Relaxed structures from a DFT study of the gas-phase oxidative addition RhCl(PF3)2 + SiH2Cl2 → Rh(SiH2Cl)Cl2(PF3)2

They can include metastable forms and fragments. Learned potentials proposed many of the starting structures.

A free molecule (3 Cl, 6 F, 2 H, 2 P, 1 Rh and 1 Si atoms, singlet), relaxed in ωB97X-D3(BJ):
15
pbc="F F F"
Rh -0.426 -0.651 -0.626
Cl -0.63 -2.888 -0.146
Cl 0.894 -1.103 -2.483
F -1.556 0.904 1.974
P -1.433 -0.497 1.313
F -0.931 -1.305 2.516
F -2.926 -0.904 1.298
F 0.351 2.027 -2.258
P -0.406 1.485 -1.029
F -1.801 2.121 -1.275
F 0.129 2.451 0.055
Si 1.84 -0.516 -0.164
H 2.513 0.613 -0.829
H 2.537 -1.806 -0.183
Cl 1.844 0.069 1.838

The reactants' complex (3 Cl, 6 F, 2 H, 2 P, 1 Rh and 1 Si atoms, singlet), relaxed in ωB97X-D3(BJ):
15
pbc="F F F"
Rh -0.29 0.112 0.115
Cl 0.576 -1.731 1.247
F -0.429 2.312 -2.173
P -1.13 1.803 -0.878
F -2.591 1.732 -1.412
F -1.243 3.16 -0.121
F -1.327 0.297 3.085
P -1.784 0.135 1.614
F -2.677 -1.122 1.763
F -2.903 1.222 1.591
Cl 4.222 -1.742 -2.161
Si 2.716 -1.723 -0.767
H 1.987 -2.982 -0.925
H 3.33 -1.355 0.509
Cl 1.543 -0.117 -1.487
